Relaxed point defects in Y2TiO5 (Pnma)

Each is one defect in a periodic cell, named by the atoms that it adds and removes. Nearby atoms may have rearranged, and its site needn't be the most stable one. Unless it was free, the lattice is the bulk crystal's, which may come from another functional.

One interstitial Ti atom (O60Ti13Y24, charge +3, atomic moments summing to 0.9 μB), loosely relaxed in r2SCAN:
97
Lattice="10.3399 0 0 0 11.0615 0 0 0 11.2424" pbc="T T T"
O 0.982 8.294 0.381
O 2.351 0.909 0.503
O 2.351 4.621 0.504
Y 3.737 2.765 0.646
Y 3.904 6.328 0.749
Y 3.904 10.264 0.749
O 5.06 8.296 1.125
O 7.879 0.92 1.222
O 5.129 0.971 1.172
O 5.129 4.56 1.172
O 7.88 4.612 1.222
Ti 8.566 2.766 1.317
O 8.06 8.297 1.315
Ti 8.533 6.353 1.48
Ti 8.533 10.241 1.479
O 10.292 2.764 1.729
O 10.177 6.366 2.132
O 10.179 10.225 2.124
Y 1.213 0.938 2.55
Y 1.213 4.591 2.55
O 2.525 6.507 2.533
O 2.525 10.085 2.533
O 2.559 2.765 2.59
Y 1.126 8.296 2.665
O 7.707 2.766 2.994
Y 6.332 4.566 3.15
O 7.575 6.445 3.056
O 7.576 10.147 3.056
Y 6.333 0.965 3.15
Y 6.298 8.297 3.166
O 5.067 6.444 3.817
O 5.067 10.149 3.817
O 5.115 2.765 3.923
O 2.746 0.913 4.308
Ti 3.378 2.765 4.302
O 2.747 4.617 4.308
Ti 3.353 6.456 4.283
Ti 3.353 10.137 4.283
O 2.712 8.296 4.351
O 10.304 0.965 4.477
O 10.305 4.564 4.478
O 10.244 8.297 4.501
Y 8.949 6.426 4.929
Y 8.948 10.166 4.93
Y 8.967 2.765 4.982
O 7.484 0.949 5.114
O 7.484 4.582 5.114
O 7.471 8.296 5.102
O 2.858 2.765 6.133
O 2.894 6.442 6.122
O 2.895 10.15 6.122
Y 1.421 0.924 6.272
Y 1.421 4.606 6.272
Y 1.413 8.297 6.259
O 0.086 6.43 6.732
O 0.086 10.163 6.732
O 0.089 2.765 6.828
Ti 6.962 0.944 6.936
O 7.628 2.765 6.937
Ti 6.963 4.587 6.936
O 7.594 6.437 6.873
Ti 6.983 8.296 6.929
O 7.594 10.155 6.873
O 5.237 0.941 7.387
O 5.237 4.59 7.387
O 5.266 8.296 7.438
Y 3.961 2.765 8.125
Y 4.03 6.458 8.111
Y 4.029 10.134 8.111
O 2.645 8.296 8.155
O 2.68 0.848 8.273
O 2.68 4.682 8.273
Y 9.155 6.392 8.547
Y 9.154 10.2 8.547
O 7.842 8.296 8.624
O 7.83 0.918 8.655
Y 9.203 2.765 8.728
O 7.83 4.613 8.655
O 0.063 8.297 9.244
O 0.105 0.876 9.475
O 0.106 4.654 9.474
Ti 1.825 8.295 9.828
Ti 1.819 0.899 9.931
O 2.381 2.765 9.936
Ti 1.82 4.631 9.931
O 5.242 2.765 10.059
O 5.379 6.42 10.09
O 2.587 6.597 10.101
O 2.586 9.995 10.101
O 5.378 10.172 10.09
Y 6.577 1.004 10.534
Y 6.577 4.527 10.534
Y 6.472 8.296 10.496
O 8.047 2.766 10.725
O 8.474 6.679 10.748
O 8.471 9.914 10.748
Ti 9.548 8.296 11.09

O in place of one Y atom (O61Ti12Y23, charge +1, atomic moments summing to 1.7 μB), loosely relaxed in r2SCAN:
96
Lattice="10.3399 0 0 0 11.0615 0 0 0 11.2424" pbc="T T T"
O 2.363 0.915 0.466
O 2.315 4.617 0.483
O 2.299 8.284 0.491
Y 3.78 2.793 0.6
Y 3.746 6.436 0.63
Y 3.773 10.118 0.61
O 5.099 0.929 1.184
O 5.13 4.614 1.173
O 5.09 8.272 1.172
O 7.886 0.907 1.328
O 7.965 4.605 1.322
Ti 8.558 6.463 1.336
O 7.909 8.31 1.293
Ti 8.553 2.743 1.367
Ti 8.534 10.143 1.355
O 10.293 6.48 1.739
O 10.284 2.673 1.829
O 10.248 10.188 1.878
Y 1.353 0.902 2.398
O 2.542 2.806 2.529
Y 1.155 4.598 2.492
Y 1.222 8.289 2.516
O 2.521 6.376 2.597
O 2.55 10.113 2.575
O 7.701 6.47 3.032
O 7.625 10.118 3.015
Y 6.327 0.931 3.106
O 7.706 2.76 3.057
Y 6.384 4.613 3.091
Y 6.298 8.262 3.082
O 5.146 2.784 3.824
O 5.117 6.419 3.856
O 5.152 10.116 3.906
O 2.902 0.937 4.233
Ti 3.411 2.715 4.198
Ti 3.39 6.41 4.278
O 2.752 8.242 4.258
Ti 3.413 10.148 4.321
O 2.753 4.553 4.395
O 10.257 4.657 4.401
O 10.272 8.341 4.494
O 0.093 0.783 4.715
Y 8.75 10.005 4.873
Y 8.927 6.459 4.989
O 7.603 0.91 5.113
Y 8.861 2.895 5.06
O 7.48 4.642 5.147
O 7.426 8.263 5.126
O 0.718 0.55 5.941
O 2.924 2.838 6.065
O 2.872 6.453 6.109
O 2.975 9.997 6.085
Y 1.549 8.228 6.203
Y 1.32 4.625 6.297
O 0.149 10.519 6.537
O 10.169 3.121 6.834
O 0.078 6.507 6.797
Ti 7.004 0.902 6.948
O 7.474 2.76 6.925
O 7.777 10.099 6.924
Ti 6.943 4.62 6.992
O 7.626 6.463 6.951
Ti 6.981 8.278 7.001
O 5.275 0.875 7.306
O 5.214 4.639 7.373
O 5.264 8.282 7.417
Y 3.956 10.16 8.098
Y 3.99 2.755 8.155
O 2.63 4.599 8.189
Y 3.974 6.443 8.153
O 2.64 8.288 8.193
O 2.763 0.942 8.263
O 7.797 0.925 8.667
O 7.796 4.613 8.676
Y 9.154 6.454 8.742
O 7.814 8.303 8.702
Y 9.146 2.783 8.754
Y 9.092 10.178 8.878
O 0.061 8.353 9.432
O 0.062 0.919 9.47
O 0.037 4.634 9.557
Ti 1.82 0.934 9.837
O 2.417 2.785 9.948
Ti 1.782 4.615 9.903
O 2.423 6.456 9.927
Ti 1.793 8.304 9.891
O 2.41 10.126 9.933
O 5.238 2.769 10.05
O 5.229 6.439 10.074
O 5.241 10.143 10.069
Y 6.548 0.934 10.617
Y 6.596 4.607 10.622
Y 6.543 8.285 10.601
O 8.014 2.75 10.787
O 8.014 6.456 10.76
O 8.022 10.159 10.764

O in place of one Y atom (O61Ti12Y23, charge -1), loosely relaxed in r2SCAN:
96
Lattice="10.3399 0 0 0 11.0615 0 0 0 11.2424" pbc="T T T"
O 2.356 0.92 0.493
O 2.342 4.619 0.488
O 2.32 8.291 0.482
Y 3.764 2.783 0.635
Y 3.758 6.451 0.632
Y 3.766 10.128 0.632
O 5.106 0.933 1.187
O 5.132 4.613 1.184
O 5.112 8.283 1.163
O 7.872 0.913 1.317
O 7.947 4.599 1.317
Ti 8.554 6.451 1.327
O 7.917 8.31 1.285
Ti 8.539 10.153 1.334
Ti 8.552 2.741 1.37
O 10.29 6.465 1.689
O 10.283 2.677 1.805
O 10.263 10.194 1.777
Y 1.353 0.909 2.491
Y 1.196 4.602 2.495
O 2.511 6.45 2.531
Y 1.198 8.3 2.495
O 2.531 2.794 2.572
O 2.535 10.102 2.56
O 7.712 6.461 3.032
O 7.663 10.131 3.02
Y 6.314 0.937 3.13
O 7.715 2.753 3.065
Y 6.382 4.607 3.114
Y 6.333 8.267 3.079
O 5.104 6.435 3.827
O 5.149 2.812 3.886
O 5.155 10.096 3.856
O 2.964 0.918 4.197
Ti 3.361 6.433 4.239
O 2.69 8.258 4.245
Ti 3.403 2.748 4.327
O 2.691 4.64 4.264
Ti 3.419 10.161 4.315
O 10.252 4.634 4.373
O 10.239 8.288 4.424
O 0.002 0.746 4.644
Y 8.795 10.034 4.914
Y 8.956 6.439 4.988
O 7.531 0.907 5.128
Y 8.918 2.844 5.078
O 7.433 8.258 5.132
O 7.492 4.618 5.153
O 0.679 0.457 5.965
O 2.995 2.913 6.094
O 2.892 6.469 6.092
O 3.095 9.948 6.09
Y 1.419 4.602 6.243
Y 1.518 8.291 6.183
O 0.089 10.291 6.583
O 0.099 6.543 6.792
O 7.485 2.753 6.939
O 10.144 3.256 6.861
O 7.645 6.449 6.947
O 7.674 10.099 6.929
Ti 6.975 0.901 6.953
Ti 6.958 4.611 6.996
Ti 6.978 8.264 6.996
O 5.253 0.883 7.335
O 5.235 4.659 7.403
O 5.269 8.258 7.451
Y 3.933 2.748 8.093
Y 3.957 6.45 8.147
Y 3.952 10.156 8.116
O 2.612 4.621 8.212
O 2.621 8.293 8.197
O 2.771 0.918 8.322
O 7.812 0.924 8.662
Y 9.165 2.787 8.749
O 7.807 4.61 8.687
Y 9.178 6.443 8.725
O 7.844 8.295 8.683
Y 9.126 10.185 8.799
O 0.06 0.917 9.485
O 0.048 8.344 9.469
O 0.024 4.645 9.623
Ti 1.816 0.93 9.871
Ti 1.778 4.621 9.92
O 2.424 6.462 9.942
Ti 1.785 8.306 9.898
O 2.384 2.79 9.96
O 2.407 10.119 9.961
O 5.227 2.775 10.063
O 5.23 6.45 10.07
O 5.246 10.134 10.075
Y 6.545 0.943 10.604
Y 6.581 4.602 10.615
Y 6.564 8.286 10.588
O 8.035 10.161 10.738
O 8.01 2.754 10.784
O 8.011 6.453 10.752

O in place of one Y atom (O61Ti12Y23, charge -3), loosely relaxed in r2SCAN:
96
Lattice="10.3399 0 0 0 11.0615 0 0 0 11.2424" pbc="T T T"
O 2.41 0.922 0.474
O 2.391 4.62 0.498
O 2.391 8.283 0.497
Y 3.797 2.775 0.645
Y 3.797 10.128 0.645
Y 3.798 6.452 0.651
O 5.15 0.921 1.188
O 5.15 4.614 1.199
O 5.152 8.29 1.199
O 7.94 0.92 1.326
O 7.938 4.614 1.315
Ti 8.571 6.451 1.335
O 7.937 8.289 1.315
Ti 8.575 2.763 1.356
Ti 8.573 10.139 1.356
O 10.33 2.771 1.623
O 10.329 10.13 1.623
O 10.314 6.452 1.675
Y 1.331 0.92 2.433
Y 1.217 4.604 2.491
O 2.532 6.451 2.54
Y 1.218 8.299 2.491
O 2.533 2.787 2.558
O 2.533 10.115 2.556
Y 6.406 0.92 3.146
O 7.729 2.784 3.056
Y 6.401 4.604 3.136
O 7.738 6.452 3.054
Y 6.402 8.299 3.137
O 7.73 10.119 3.056
O 9.909 0.928 3.899
O 5.141 2.784 3.858
O 5.126 6.453 3.852
O 5.141 10.118 3.854
O 2.876 0.92 4.21
Ti 3.401 2.732 4.321
O 2.72 4.634 4.254
Ti 3.381 6.452 4.263
O 2.717 8.269 4.255
Ti 3.4 10.17 4.32
O 10.276 4.623 4.359
O 10.276 8.285 4.358
Y 8.975 6.454 5.008
Y 8.98 2.775 5.072
Y 8.981 10.13 5.071
O 7.426 0.922 5.167
O 7.496 4.621 5.162
O 7.494 8.285 5.164
O 10.299 0.919 5.364
O 3.044 2.915 6.099
O 2.925 6.451 6.101
O 3.049 9.985 6.098
Y 1.436 4.598 6.239
Y 1.434 8.305 6.241
O 0.136 6.451 6.788
O 10.148 3.338 6.924
O 10.151 9.57 6.922
Ti 6.944 0.921 6.988
O 7.511 2.766 6.976
Ti 6.992 4.615 7
O 7.682 6.451 6.951
Ti 6.991 8.288 7.001
O 7.511 10.137 6.976
O 5.225 0.921 7.407
O 5.263 4.662 7.423
O 5.264 8.24 7.425
Y 3.938 2.755 8.113
Y 3.967 6.452 8.148
Y 3.939 10.147 8.113
O 2.618 4.625 8.223
O 2.62 8.278 8.224
O 2.767 0.92 8.325
O 7.846 0.921 8.68
O 7.829 4.629 8.709
Y 9.204 6.452 8.722
O 7.831 8.274 8.708
Y 9.172 2.787 8.761
Y 9.174 10.116 8.758
O 0.069 0.923 9.499
O 0.039 4.657 9.677
O 0.039 8.245 9.677
Ti 1.82 0.922 9.872
Ti 1.796 4.619 9.939
Ti 1.795 8.284 9.938
O 2.397 2.792 9.971
O 2.46 6.451 9.966
O 2.395 10.113 9.971
O 5.235 2.78 10.075
O 5.248 6.451 10.081
O 5.236 10.124 10.074
Y 6.588 0.921 10.61
Y 6.594 4.609 10.619
Y 6.593 8.294 10.617
O 7.994 2.763 10.788
O 8.017 6.452 10.766
O 7.994 10.14 10.786

O in place of one Y atom (O61Ti12Y23, charge -5), loosely relaxed in r2SCAN:
96
Lattice="10.3399 0 0 0 11.0615 0 0 0 11.2424" pbc="T T T"
O 2.389 0.921 0.478
O 2.408 4.624 0.484
O 2.408 8.281 0.483
Y 3.771 2.775 0.648
Y 3.823 6.452 0.632
Y 3.772 10.131 0.646
O 5.097 0.921 1.202
O 5.176 4.62 1.189
O 5.174 8.285 1.188
O 7.939 0.922 1.301
Ti 8.598 2.76 1.329
O 7.965 4.616 1.296
Ti 8.597 6.452 1.305
O 7.963 8.288 1.294
Ti 8.594 10.144 1.327
O 0.013 2.783 1.589
O 0.005 6.453 1.616
O 0.009 10.118 1.59
Y 1.237 0.92 2.523
Y 1.231 4.61 2.48
O 2.561 6.452 2.522
Y 1.233 8.293 2.481
O 2.515 2.777 2.572
O 2.516 10.126 2.572
O 7.773 2.767 3.038
O 7.785 6.453 3.03
O 7.772 10.136 3.038
Y 6.404 0.921 3.096
Y 6.466 4.596 3.129
Y 6.463 8.308 3.128
O 5.159 2.811 3.803
O 5.176 6.451 3.839
O 5.16 10.092 3.81
O 10.114 0.92 4.116
O 2.958 0.921 4.215
O 2.776 4.64 4.227
Ti 3.428 6.451 4.236
O 2.778 8.262 4.229
Ti 3.43 2.738 4.299
O 10.336 4.663 4.326
O 10.336 8.236 4.325
Ti 3.429 10.164 4.299
Y 9.023 6.45 4.992
O 7.298 0.923 5.075
Y 9.018 2.611 5.148
O 7.524 4.622 5.136
O 7.527 8.283 5.136
Y 9.015 10.294 5.151
O 3.062 2.917 6.08
O 2.964 6.451 6.075
O 3.053 9.989 6.08
Y 1.468 4.623 6.202
Y 1.466 8.28 6.202
O 9.127 0.913 6.831
O 0.19 6.45 6.777
O 10.155 3.445 6.864
O 7.746 6.452 6.925
O 10.14 9.44 6.864
Ti 7.028 0.922 6.952
O 7.368 2.818 6.953
Ti 6.993 4.642 6.97
Ti 6.99 8.262 6.97
O 7.35 10.088 6.956
O 5.244 0.924 7.414
O 5.259 4.708 7.413
O 5.256 8.192 7.407
Y 3.985 2.727 8.089
Y 3.968 6.451 8.146
Y 3.985 10.179 8.086
O 2.632 4.612 8.205
O 2.632 8.292 8.204
O 2.753 0.921 8.32
Y 9.131 2.645 8.59
Y 9.13 10.264 8.588
O 7.85 4.617 8.676
Y 9.231 6.452 8.689
O 7.848 8.288 8.675
O 7.636 0.925 8.802
O 0.052 0.923 9.56
O 0.06 4.656 9.638
O 0.06 8.248 9.639
Ti 1.813 0.922 9.891
Ti 1.801 4.611 9.912
Ti 1.801 8.294 9.91
O 2.409 2.786 9.966
O 2.473 6.452 9.951
O 2.407 10.119 9.965
O 5.22 2.801 10.091
O 5.264 6.452 10.068
O 5.22 10.103 10.089
Y 6.561 0.922 10.646
Y 6.626 4.595 10.587
Y 6.624 8.309 10.587
O 8.035 6.452 10.741
O 8.008 2.769 10.772
O 8.008 10.136 10.768

O in place of one Y atom (O61Ti12Y23, charge +2, atomic moments summing to 2.6 μB), loosely relaxed in r2SCAN:
96
Lattice="10.3399 0 0 0 11.0615 0 0 0 11.2424" pbc="T T T"
O 2.355 0.914 0.465
O 2.318 4.625 0.497
O 2.282 8.286 0.496
Y 3.789 2.783 0.601
Y 3.753 6.449 0.632
Y 3.786 10.123 0.597
O 5.107 0.928 1.178
O 5.118 4.618 1.179
O 5.089 8.278 1.174
O 7.911 0.913 1.323
O 7.964 4.608 1.316
Ti 8.565 6.454 1.334
O 7.925 8.303 1.294
Ti 8.54 10.14 1.349
Ti 8.562 2.756 1.357
O 10.303 6.476 1.746
O 10.297 2.696 1.819
O 10.255 10.181 1.874
Y 1.316 0.916 2.375
O 2.549 2.786 2.548
Y 1.161 4.607 2.508
Y 1.186 8.29 2.52
O 2.547 10.107 2.544
O 2.525 6.437 2.66
O 7.715 2.769 3.048
O 7.702 6.462 3.026
O 7.632 10.116 3.007
Y 6.359 0.944 3.086
Y 6.381 4.611 3.087
Y 6.315 8.253 3.07
O 5.147 2.772 3.828
O 5.148 10.141 3.825
O 5.129 6.42 3.894
Ti 3.418 2.718 4.208
Ti 3.426 10.179 4.203
O 2.878 0.912 4.281
Ti 3.408 6.415 4.322
O 2.797 4.55 4.407
O 10.268 4.649 4.409
O 2.821 8.314 4.375
O 10.282 8.326 4.503
O 0.077 0.783 4.701
Y 8.749 10.005 4.872
Y 8.909 6.446 4.982
O 7.599 0.904 5.108
Y 8.858 2.883 5.057
O 7.482 4.635 5.144
O 7.425 8.264 5.119
O 0.687 0.576 5.944
O 2.914 2.839 6.073
O 2.829 6.452 6.124
O 2.959 10.027 6.067
Y 1.312 4.603 6.305
Y 1.453 8.182 6.259
O 0.156 10.514 6.531
O 10.169 3.1 6.833
O 0.061 6.496 6.803
Ti 7.001 0.898 6.943
O 7.466 2.756 6.92
O 7.611 6.46 6.945
O 7.778 10.096 6.92
Ti 6.935 4.614 6.989
Ti 6.976 8.278 6.992
O 5.271 0.853 7.305
O 5.204 4.637 7.368
O 5.25 8.299 7.393
Y 3.998 2.747 8.15
O 2.762 0.918 8.237
O 2.634 4.595 8.198
Y 3.976 6.444 8.153
O 2.645 8.307 8.178
Y 4.007 10.151 8.17
O 7.792 0.922 8.666
O 7.788 4.608 8.674
Y 9.134 6.449 8.749
O 7.8 8.3 8.699
Y 9.14 2.777 8.754
Y 9.084 10.177 8.874
O 0.071 8.353 9.392
O 0.063 0.911 9.476
O 0.041 4.632 9.546
Ti 1.819 0.928 9.827
O 2.416 2.777 9.943
Ti 1.781 4.615 9.905
O 2.422 6.463 9.922
Ti 1.793 8.304 9.889
O 2.434 10.123 9.938
O 5.236 2.772 10.05
O 5.221 6.447 10.073
O 5.252 10.137 10.068
Y 6.559 0.946 10.62
Y 6.587 4.613 10.624
Y 6.556 8.27 10.611
O 8.014 2.757 10.783
O 8.02 6.453 10.76
O 8.019 10.155 10.765

O in place of one Y atom (O61Ti12Y23, charge -2, atomic moments summing to 0.9 μB), loosely relaxed in r2SCAN:
96
Lattice="10.3399 0 0 0 11.0615 0 0 0 11.2424" pbc="T T T"
O 2.432 0.921 0.454
O 2.378 4.618 0.489
O 2.378 8.286 0.488
Y 3.798 2.78 0.628
Y 3.787 6.452 0.644
Y 3.797 10.123 0.627
O 5.151 0.92 1.19
O 5.15 4.613 1.187
O 5.151 8.292 1.186
O 7.922 0.919 1.335
O 7.948 4.603 1.316
Ti 8.569 6.451 1.333
O 7.946 8.3 1.316
Ti 8.571 2.752 1.357
Ti 8.57 10.148 1.358
O 10.32 2.721 1.689
O 10.309 6.452 1.679
O 10.319 10.182 1.69
Y 1.383 0.92 2.399
O 2.551 2.794 2.549
Y 1.216 4.603 2.489
O 2.529 6.451 2.537
Y 1.216 8.299 2.487
O 2.551 10.108 2.548
O 7.728 6.451 3.047
Y 6.383 0.92 3.143
O 7.741 2.77 3.069
Y 6.39 4.607 3.117
Y 6.391 8.295 3.118
O 7.742 10.132 3.07
O 5.122 6.452 3.84
O 5.155 2.786 3.871
O 5.155 10.114 3.871
O 2.888 0.919 4.195
O 10.174 0.925 4.205
Ti 3.407 2.733 4.314
O 2.709 4.632 4.253
Ti 3.376 6.452 4.254
O 2.706 8.27 4.253
Ti 3.407 10.166 4.314
O 10.256 4.616 4.367
O 10.256 8.289 4.365
Y 8.97 6.454 4.998
Y 8.888 2.848 5.089
Y 8.889 10.057 5.091
O 7.516 0.923 5.164
O 7.482 4.631 5.161
O 7.482 8.275 5.161
O 0.13 0.922 5.585
O 3.013 2.897 6.087
O 2.911 6.451 6.093
O 3.013 10.003 6.087
Y 1.448 4.601 6.222
Y 1.446 8.3 6.223
O 0.108 6.449 6.789
O 10.187 3.223 6.868
O 10.184 9.672 6.87
Ti 6.949 0.923 6.983
O 7.499 2.778 6.967
Ti 6.966 4.629 7.008
O 7.658 6.453 6.952
Ti 6.966 8.278 7.008
O 7.498 10.13 6.966
O 5.226 0.923 7.377
O 5.243 4.665 7.422
O 5.243 8.24 7.422
Y 3.93 2.755 8.097
Y 3.948 6.452 8.146
Y 3.93 10.15 8.097
O 2.608 4.622 8.21
O 2.608 8.282 8.211
O 2.751 0.922 8.303
O 7.836 0.922 8.671
O 7.828 4.623 8.697
Y 9.191 6.453 8.729
O 7.828 8.283 8.696
Y 9.166 2.776 8.765
Y 9.166 10.129 8.764
O 0.059 0.922 9.513
O 0.034 4.639 9.639
O 0.034 8.266 9.639
Ti 1.82 0.922 9.86
Ti 1.789 4.615 9.926
Ti 1.789 8.289 9.925
O 2.397 2.791 9.956
O 2.446 6.451 9.955
O 2.395 10.114 9.955
O 5.237 2.774 10.062
O 5.239 6.451 10.073
O 5.238 10.13 10.062
Y 6.583 0.922 10.614
Y 6.593 4.608 10.615
Y 6.592 8.295 10.614
O 8.009 2.755 10.781
O 8.013 6.452 10.764
O 8.008 10.148 10.78

O in place of one Y atom (O61Ti12Y23, charge -4, atomic moments summing to 0.9 μB), relaxed in r2SCAN:
96
Lattice="10.3399 0 0 0 11.0615 0 0 0 11.2424" pbc="T T T"
O 2.398 0.921 0.497
O 2.405 4.622 0.488
O 2.405 8.281 0.487
Y 3.82 6.452 0.634
Y 3.774 2.77 0.65
Y 3.773 10.133 0.65
O 5.134 0.92 1.176
O 5.173 4.611 1.177
O 5.172 8.292 1.177
O 7.928 0.92 1.295
Ti 8.59 2.757 1.319
O 7.962 4.611 1.283
Ti 8.592 6.452 1.295
O 7.96 8.294 1.283
Ti 8.589 10.146 1.32
O -0.001 2.765 1.615
O 10.338 6.452 1.615
O -0.001 10.137 1.615
Y 1.231 4.609 2.478
O 2.556 6.451 2.522
Y 1.231 8.293 2.478
Y 1.236 0.921 2.554
O 2.515 2.775 2.576
O 2.514 10.127 2.576
O 7.772 2.768 3.034
O 7.777 6.452 3.019
O 7.772 10.135 3.035
Y 6.403 0.921 3.102
Y 6.451 4.599 3.114
Y 6.45 8.304 3.114
O 5.164 2.805 3.809
O 5.168 6.451 3.825
O 5.164 10.097 3.809
O 2.961 0.92 4.218
O 10.131 0.922 4.224
O 2.766 4.64 4.228
Ti 3.422 6.451 4.234
O 2.766 8.261 4.228
Ti 3.43 2.737 4.301
O 10.307 4.638 4.323
O 10.308 8.265 4.322
Ti 3.43 10.164 4.301
Y 9.009 6.453 4.985
O 7.356 0.922 5.091
Y 8.995 2.685 5.106
O 7.522 4.619 5.13
O 7.521 8.285 5.13
Y 8.995 10.22 5.108
O 3.049 2.918 6.081
O 2.966 6.451 6.076
O 3.046 9.984 6.081
Y 1.472 4.628 6.196
Y 1.47 8.274 6.196
O 0.169 6.451 6.766
Ti 6.948 0.922 6.925
O 7.407 2.791 6.939
O 10.16 3.431 6.851
O 7.715 6.452 6.921
O 10.157 9.467 6.853
O 7.41 10.115 6.938
O 9.242 0.924 7.009
Ti 6.991 4.629 6.968
Ti 6.992 8.277 6.968
O 5.214 0.922 7.364
O 5.263 4.689 7.415
O 5.264 8.217 7.414
Y 3.948 2.742 8.097
Y 3.975 6.452 8.141
Y 3.947 10.163 8.097
O 2.627 4.619 8.207
O 2.627 8.285 8.207
O 2.749 0.922 8.337
Y 9.177 2.703 8.64
Y 9.177 10.2 8.642
O 7.711 0.921 8.71
O 7.853 4.614 8.665
Y 9.221 6.452 8.682
O 7.852 8.291 8.666
O 0.051 0.922 9.62
O 0.057 4.646 9.632
O 0.056 8.259 9.634
Ti 1.814 0.922 9.919
Ti 1.803 4.615 9.919
Ti 1.803 8.29 9.919
O 2.405 2.791 9.97
O 2.47 6.452 9.952
O 2.404 10.114 9.97
O 5.227 2.781 10.073
O 5.259 6.451 10.064
O 5.226 10.123 10.073
Y 6.575 0.921 10.614
Y 6.618 4.596 10.578
Y 6.617 8.307 10.578
O 8.03 6.452 10.73
O 8.01 2.76 10.751
O 8.009 10.143 10.751

O in place of one Ti atom (O61Ti11Y24, charge +2), loosely relaxed in r2SCAN:
96
Lattice="10.3399 0 0 0 11.0615 0 0 0 11.2424" pbc="T T T"
O 2.345 8.417 0.393
O 2.299 4.662 0.531
Y 3.785 2.835 0.607
Y 3.787 6.484 0.648
Y 3.802 10.208 0.65
O 2.546 1.019 0.732
O 5.175 0.934 1.19
O 5.124 4.666 1.18
O 5.108 8.318 1.183
O 7.927 0.918 1.273
Ti 8.564 2.769 1.331
O 7.929 4.597 1.296
Ti 8.551 6.449 1.326
O 7.924 8.293 1.298
Ti 8.546 10.137 1.319
O 10.294 6.471 1.724
O 10.283 10.157 1.734
O 10.298 2.771 1.768
Y 1.157 0.936 2.518
Y 1.18 4.629 2.519
Y 1.159 8.314 2.497
O 2.561 2.801 2.636
O 2.528 6.493 2.601
O 2.544 10.124 2.603
O 7.698 2.75 3.026
O 7.694 6.444 3.023
O 7.697 10.142 3.021
Y 6.378 0.924 3.131
Y 6.369 4.603 3.111
Y 6.369 8.293 3.101
O 5.126 2.75 3.932
O 5.114 6.454 3.889
O 5.128 10.151 3.9
O 2.726 0.924 4.311
Ti 3.397 2.749 4.345
Ti 3.387 6.456 4.298
Ti 3.397 10.155 4.299
O 2.767 4.602 4.373
O 10.283 4.597 4.441
O 2.777 8.314 4.358
O 10.298 8.284 4.422
O 10.26 0.913 4.458
Y 8.915 2.771 4.97
Y 8.939 6.424 4.963
Y 8.913 10.119 4.963
O 7.481 4.585 5.126
O 7.516 8.28 5.117
O 7.496 0.908 5.159
O 2.844 6.481 6.138
O 2.86 10.185 6.128
Y 1.309 0.896 6.235
O 2.839 2.682 6.183
Y 1.381 4.594 6.28
Y 1.376 8.304 6.262
O 0.052 2.758 6.786
O 0.06 6.453 6.79
O 0.013 10.085 6.764
O 7.597 2.755 6.937
Ti 6.941 4.588 6.947
O 7.591 6.416 6.9
Ti 6.954 8.241 6.921
O 7.512 10.11 6.942
Ti 6.992 0.927 6.975
O 5.203 8.228 7.286
O 5.239 0.95 7.435
O 5.208 4.597 7.399
Y 4.162 10.084 8.02
Y 3.981 2.777 8.201
O 2.618 4.625 8.202
Y 3.98 6.446 8.151
O 2.523 0.718 8.332
O 2.667 8.434 8.289
O 7.964 0.9 8.644
O 7.807 4.583 8.646
O 7.765 8.239 8.641
Y 9.175 2.804 8.715
Y 9.124 6.403 8.716
Y 9.102 10.019 8.692
O 0.35 0.702 9.215
O 0.044 4.585 9.499
O 0.013 8.212 9.451
O 1.681 0.601 9.571
O 2.551 2.896 9.941
Ti 1.78 4.59 9.946
O 2.411 6.46 9.931
Ti 1.737 8.211 9.877
O 5.156 10.132 10.034
O 5.299 2.765 10.068
O 5.22 6.458 10.064
O 1.99 10.334 10.191
Y 6.618 0.938 10.578
Y 6.598 4.608 10.602
Y 6.578 8.28 10.615
O 8.076 2.746 10.734
O 8.007 6.449 10.749
O 8.008 10.126 10.724
